Relaxed surfaces of CaHfN2 (R-3m)

Miller indices refer to the conventional cell with roughly a = 3.3 Å, c = 16.4 Å. A slab's termination, or an adsorbate's site, needn't be the most stable one. Unless it was free, the lattice is the bulk crystal's, which may come from another functional.

A (10-14) slab (4 Ca, 4 Hf and 8 N atoms), relaxed in RPBE:
16
Lattice="3.3185 0 0 0 6.8301 0 0 0 22.3937" pbc="T T F"
Ca 1.659 1.972 7.496
N 0 3.922 7.608
N 0 0.117 7.783
Hf 1.659 5.348 7.801
N 1.659 5.471 9.885
Hf 0 0.256 9.963
Ca 0 3.568 10.027
N 1.659 1.714 10.112
N 0 0.279 12.281
Hf 1.659 1.737 12.431
Ca 1.659 5.255 12.367
N 0 3.352 12.509
N 1.659 1.876 14.611
Hf 0 3.476 14.593
N 1.659 4.902 14.786
Ca 0 0.021 14.898

A (10-14) slab with N added as an adsorbate (8 Ca, 8 Hf and 17 N atoms, net moment 1 μB), relaxed in RPBE with the first 16 atoms held:
33
Lattice="6.6369 0 0 0 6.8301 0 0 0 22.3937" pbc="T T F"
Ca 1.659 1.972 6.246
Ca 4.978 1.972 6.246
N 0 3.922 6.358
N 3.318 3.922 6.358
N 0 0.117 6.533
N 3.318 0.117 6.533
Hf 1.659 5.348 6.551
Hf 4.978 5.348 6.551
N 1.659 5.471 8.635
N 4.978 5.471 8.635
Hf 0 0.256 8.713
Hf 3.318 0.256 8.713
Ca 0 3.568 8.777
Ca 3.318 3.568 8.777
N 1.659 1.714 8.862
N 4.978 1.714 8.862
N 3.335 0.285 11.033
N 6.619 0.285 11.033
Hf 4.977 1.755 11.126
Ca 1.659 5.24 11.109
Ca 4.977 5.248 11.122
Hf 1.659 1.766 11.194
N 3.322 3.346 11.262
N 6.631 3.345 11.263
N 1.658 1.83 13.336
N 4.977 1.909 13.41
Hf 3.386 3.437 13.407
Hf 6.568 3.435 13.407
N 1.658 5.057 13.405
Ca 3.346 0.062 13.626
Ca 6.607 0.062 13.626
N 4.977 4.891 13.567
N 1.66 4.349 14.581

A (10-14) slab with N added as an adsorbate (8 Ca, 8 Hf and 17 N atoms, net moment 1 μB), relaxed in RPBE with the first 16 atoms held:
33
Lattice="6.6369 0 0 0 6.8301 0 0 0 22.3937" pbc="T T F"
Ca 1.659 1.972 6.246
Ca 4.978 1.972 6.246
N 0 3.922 6.358
N 3.318 3.922 6.358
N 0 0.117 6.533
N 3.318 0.117 6.533
Hf 1.659 5.348 6.551
Hf 4.978 5.348 6.551
N 1.659 5.471 8.635
N 4.978 5.471 8.635
Hf 0 0.256 8.713
Hf 3.318 0.256 8.713
Ca 0 3.568 8.777
Ca 3.318 3.568 8.777
N 1.659 1.714 8.862
N 4.978 1.714 8.862
N 3.315 0.28 11.04
N 6.618 0.276 11.001
Hf 1.691 1.758 11.125
Ca 1.653 5.256 11.133
Ca 4.956 5.261 11.11
Hf 4.988 1.741 11.184
N 3.304 3.346 11.246
N 6.61 3.368 11.284
N 1.694 1.775 13.242
N 5.039 1.883 13.381
Hf 3.278 3.45 13.416
Hf 6.53 3.531 13.37
N 1.668 4.873 13.551
N 4.973 4.901 13.564
Ca 0.048 0.041 13.716
Ca 3.384 6.784 13.733
N 1.945 1.886 14.562
